Relaxed structures from a DFT study of the gas-phase ligand exchange Ir(C2H4)2Cp + AlCl3 → Ir(C2H4)2Cl + AlCpCl2

They can include metastable forms and fragments. Learned potentials proposed many of the starting structures.

A free molecule (9 C, 13 H and 1 Ir atoms, singlet), relaxed in ωB97X-D3(BJ):
23
pbc="F F F"
Ir -0.003 -0.048 -0.033
C 0.258 -2.08 0.443
H 0.743 -2.231 1.414
H 0.695 -2.687 -0.357
C -1.141 -1.769 0.393
H -1.698 -1.671 1.332
H -1.75 -2.147 -0.433
C 0.895 -0.474 -1.879
H 1.346 -1.467 -1.973
H 1.561 0.334 -2.206
C -0.523 -0.32 -2.044
H -1.132 -1.205 -2.257
H -0.913 0.595 -2.507
C 0.604 0.869 1.938
H 0.985 0.294 2.782
C 1.385 1.438 0.892
H 2.47 1.399 0.8
C 0.473 2.086 -0.018
H 0.753 2.638 -0.915
C -0.859 1.968 0.512
H -1.766 2.384 0.077
C -0.773 1.195 1.702
H -1.611 0.898 2.332

A free molecule (4 C, 1 Cl, 8 H and 1 Ir atoms, singlet), relaxed in ωB97X-D3(BJ):
14
pbc="F F F"
Ir -0.559 0.533 0.723
C 1.357 0.751 0.029
H 1.883 1.532 0.589
H 1.917 -0.185 -0.076
C 0.409 1.131 -0.982
H 0.251 0.484 -1.851
H 0.229 2.195 -1.173
C -1.243 -1.172 -0.28
H -2.321 -1.286 -0.091
H -0.975 -1.236 -1.34
C -0.311 -1.544 0.723
H -0.675 -1.943 1.682
H 0.687 -1.902 0.451
Cl -0.648 2.642 1.595

The reactants' complex (1 Al, 9 C, 3 Cl, 13 H and 1 Ir atoms, singlet), relaxed in ωB97X-D3(BJ):
27
pbc="F F F"
Ir 0.157 -0.186 0.126
C -0.979 -1.959 0.374
H -0.805 -2.401 1.36
H -0.878 -2.668 -0.453
C -1.885 -0.872 0.235
H -2.376 -0.449 1.114
H -2.477 -0.793 -0.68
C 0.177 -0.532 -2.006
H 0.45 0.336 -2.613
H -0.722 -1.049 -2.35
C 1.201 -1.284 -1.373
H 2.233 -0.927 -1.449
H 1.108 -2.367 -1.264
C 1.049 -0.197 2.2
H 0.954 -1.041 2.882
C 2.089 0.002 1.255
H 2.939 -0.659 1.094
C 1.809 1.216 0.527
H 2.414 1.658 -0.263
C 0.618 1.789 1.07
H 0.179 2.744 0.792
C 0.116 0.884 2.062
H -0.8 1.028 2.634
Al -1.35 1.504 -1.096
Cl 0.005 2.946 -1.951
Cl -2.558 2.433 0.422
Cl -2.668 0.845 -2.651

An intermediate (1 Al, 9 C, 3 Cl, 13 H and 1 Ir atoms, singlet), relaxed in ωB97X-D3(BJ):
27
pbc="F F F"
Ir -0.308 0.752 -0.066
C 0.624 2.244 -1.208
H 0.758 1.929 -2.249
H 0.14 3.22 -1.111
C 1.511 1.8 -0.199
H 2.339 1.134 -0.461
H 1.718 2.43 0.671
C -1.668 2.264 0.521
H -2.686 1.863 0.548
H -1.573 3.195 -0.045
C -0.774 1.986 1.58
H -1.079 1.347 2.416
H 0.021 2.696 1.828
C -0.196 -1.797 -1.945
H -0.779 -1.699 -2.862
C 0.749 -0.808 -1.454
H 1.224 -0.061 -2.089
C 1.27 -1.284 -0.235
H 2.106 -0.875 0.331
C 0.631 -2.547 0.069
H 1.183 -3.323 0.619
C -0.239 -2.847 -1.065
H -0.872 -3.733 -1.142
Al -0.653 -2.13 1.583
Cl -1.72 -3.865 2.133
Cl 0.351 -1.163 3.176
Cl -2.078 -0.727 0.657
